Relaxed crystal structures

Tl2PtBr4 (P4/mmm), relaxed in r2SCAN+rVV10:
{"group": "P4/mmm", "cell": {"a": 7.355, "c": 4.294}, "sites": [["Tl", "2e", 0, 0.5, 0.5], ["Pt", "1a", 0, 0, 0], ["Br", "4j", 0.2352, 0.2352, 0]]}

Tl2PtCl4 (P4/mmm), relaxed in r2SCAN+rVV10:
{"group": "P4/mmm", "cell": {"a": 7.021, "c": 4.189}, "sites": [["Tl", "2e", 0, 0.5, 0.5], ["Pt", "1a", 0, 0, 0], ["Cl", "4j", 0.2327, 0.2327, 0]]}

Tl2PdCl4 (P4/mmm), relaxed in r2SCAN+rVV10:
{"group": "P4/mmm", "cell": {"a": 7.081, "c": 4.136}, "sites": [["Tl", "2e", 0, 0.5, 0.5], ["Pd", "1a", 0, 0, 0], ["Cl", "4j", 0.2312, 0.2312, 0]]}

K2PdCl4 (P4/mmm), relaxed in r2SCAN+rVV10:
{"group": "P4/mmm", "cell": {"a": 6.994, "c": 4.016}, "sites": [["K", "2e", 0, 0.5, 0.5], ["Pd", "1a", 0, 0, 0], ["Cl", "4j", 0.2341, 0.2341, 0]]}

Tl2CdCl4 (P4/mmm), relaxed in r2SCAN+rVV10:
{"group": "P4/mmm", "cell": {"a": 7.427, "c": 3.962}, "sites": [["Tl", "2e", 0, 0.5, 0.5], ["Cd", "1a", 0, 0, 0], ["Cl", "4j", 0.2387, 0.2387, 0]]}

Tl2PdF4 (P4/mmm), relaxed in r2SCAN+rVV10:
{"group": "P4/mmm", "cell": {"a": 6.166, "c": 3.651}, "sites": [["Tl", "2e", 0, 0.5, 0.5], ["Pd", "1a", 0, 0, 0], ["F", "4j", 0.226, 0.226, 0]]}

Tl2HgCl4 (P4/mmm), relaxed in r2SCAN+rVV10:
{"group": "P4/mmm", "cell": {"a": 7.438, "c": 3.937}, "sites": [["Tl", "2e", 0, 0.5, 0.5], ["Hg", "1a", 0, 0, 0], ["Cl", "4j", 0.2421, 0.2421, 0]]}

Tl2SeCl4 (P4/mmm), relaxed in r2SCAN+rVV10:
{"group": "P4/mmm", "cell": {"a": 7.112, "c": 4.188}, "sites": [["Tl", "2e", 0, 0.5, 0.5], ["Se", "1a", 0, 0, 0], ["Cl", "4j", 0.2446, 0.2446, 0]]}

Tl4OCl2 (P4/mmm), relaxed in r2SCAN+rVV10:
{"group": "P4/mmm", "cell": {"a": 7.123, "c": 4.109}, "sites": [["Cl", "2e", 0, 0.5, 0.5], ["O", "1a", 0, 0, 0], ["Tl", "4j", 0.2383, 0.2383, 0]]}

Tl2HgF4 (P4/mmm), relaxed in r2SCAN:
{"group": "P4/mmm", "cell": {"a": 6.585, "c": 3.49}, "sites": [["Tl", "2e", 0, 0.5, 0.5], ["Hg", "1a", 0, 0, 0], ["F", "4j", 0.2336, 0.2336, 0]]}

Na2PdCl4 (P4/mmm), relaxed in r2SCAN+rVV10:
{"group": "P4/mmm", "cell": {"a": 6.689, "c": 3.607}, "sites": [["Na", "2e", 0, 0.5, 0.5], ["Pd", "1a", 0, 0, 0], ["Cl", "4j", 0.2436, 0.2436, 0]]}
